Relaxed structures: ZnS0.1875Te0.8125/GaSb on InAs0.4375P0.5625(110)

Each layer is strained to the substrate's lattice, and an alloy is one quasirandom cell.

Bulk GaSb, strained in its (110) plane (GaSb), relaxed in r2SCAN+rVV10:
{"group": "Imm2", "cell": {"a": 4.224, "b": 4.378, "c": 5.973}, "sites": [["Ga", "2a", 0, 0, 0.0029], ["Sb", "2b", 0, 0.5, 0.2472]]}

A superlattice of the two layers (32 Ga, 6 S, 32 Sb, 26 Te and 32 Zn atoms), relaxed in r2SCAN:
128
Lattice="8.4471 0 0 0 11.946 0 0 0 34.3134" pbc="T T T"
Zn 4.028 5.755 0.998
Zn 4.23 11.858 1.001
S 2.046 4.4 1.082
Te 6.376 4.445 1.07
Zn 0.162 5.942 1.122
Te 2.055 10.394 1.071
Te 6.401 10.388 1.095
Zn 0.003 0.126 1.163
Zn 1.972 2.902 2.973
S 0.04 1.462 3.123
Te 4.208 1.461 3.096
Zn 6.509 2.762 3.092
S 0.03 7.326 3.106
Te 4.204 7.345 3.087
Zn 1.95 8.716 3.111
Zn 6.51 8.682 3.106
Zn 0.022 0.079 5.065
Zn 0.013 6.006 5.064
Te 2.062 10.374 5.147
Te 2.062 4.385 5.168
Te 6.391 4.392 5.154
Zn 4.22 5.843 5.195
Te 6.39 10.366 5.161
Zn 4.213 11.86 5.192
Te 0.032 1.441 7.345
Zn 6.359 2.935 7.326
Te 0.025 7.325 7.346
Zn 2.086 8.906 7.305
Zn 6.363 8.865 7.333
Te 4.193 1.449 7.351
Te 4.199 7.334 7.356
Zn 2.08 3.066 7.473
S 2.049 4.395 9.455
Te 6.369 4.407 9.476
Zn 4.043 5.715 9.464
Te 2.059 10.363 9.474
Te 6.391 10.364 9.468
Zn 4.225 11.821 9.463
Zn 0.003 0.047 9.578
Zn 0.141 5.865 9.564
Zn 1.967 2.922 11.343
S 0.038 1.47 11.475
Te 4.198 1.47 11.515
Zn 6.501 2.773 11.516
S 0.03 7.321 11.477
Te 4.2 7.341 11.509
Zn 1.948 8.725 11.523
Zn 6.506 8.678 11.475
Zn 0.011 0.071 13.409
Te 2.048 4.393 13.529
Zn 0 6.022 13.46
Te 6.4 10.359 13.526
Te 6.397 4.388 13.591
Zn 4.223 5.823 13.621
Te 2.045 10.361 13.574
Zn 4.215 11.804 13.575
Te 4.224 1.437 15.715
Te 8.441 1.432 15.698
Te 4.228 7.432 15.725
Te 8.443 7.429 15.708
Zn 2.093 2.991 15.768
Zn 6.349 2.997 15.817
Zn 2.098 8.984 15.815
Zn 6.352 9.007 15.791
Sb 2.119 4.494 17.881
Sb 6.324 4.501 17.911
Sb 2.12 10.477 17.915
Sb 6.324 10.479 17.909
Ga -0.001 0.024 17.985
Ga 4.221 0.056 18.002
Ga 0 5.994 17.975
Ga 4.22 6.024 17.996
Sb -0.001 1.583 20.107
Sb 4.222 1.59 20.128
Ga 2.109 3.119 20.117
Ga 6.336 3.116 20.128
Sb -0.001 7.549 20.103
Sb 4.221 7.556 20.126
Ga 2.108 9.083 20.127
Ga 6.336 9.083 20.126
Ga 4.221 0.11 22.303
Ga 8.446 0.117 22.3
Sb 2.108 4.557 22.32
Sb 6.336 4.562 22.316
Ga 0 6.088 22.297
Ga 4.22 6.081 22.304
Sb 2.107 10.532 22.314
Sb 6.336 10.531 22.32
Sb 0 1.575 24.495
Sb 4.22 1.577 24.488
Ga 2.108 3.107 24.52
Ga 6.336 3.099 24.495
Sb 0.001 7.539 24.492
Sb 4.22 7.541 24.491
Ga 2.108 9.068 24.492
Ga 6.336 9.065 24.506
Ga -0.001 0.115 26.685
Ga 4.221 0.105 26.665
Sb 2.108 4.552 26.725
Sb 6.338 4.556 26.68
Ga 4.223 6.078 26.676
Ga 8.446 6.087 26.689
Sb 2.107 10.531 26.672
Sb 6.337 10.532 26.688
Sb 4.229 7.555 28.849
Sb 4.23 1.557 28.855
Sb 8.44 1.551 28.892
Ga 2.111 3.071 28.916
Ga 6.337 3.088 28.859
Sb 8.441 7.549 28.878
Ga 2.11 9.068 28.852
Ga 6.336 9.093 28.89
Sb 6.324 4.564 31.028
Ga 4.22 6.108 31.033
Sb 2.123 10.539 31.029
Ga 0.009 0.113 31.105
Ga 4.216 0.148 31.069
Sb 2.124 4.557 31.099
Ga 0.005 6.068 31.053
Sb 6.325 10.53 31.103
Ga 6.341 3.018 33.144
Ga 2.108 8.979 33.125
Ga 6.347 8.914 33.192
Sb 0.02 1.548 33.312
Sb 4.201 1.541 33.295
Ga 2.101 3.12 33.323
Sb 0.037 7.428 33.29
Sb 4.194 7.421 33.29
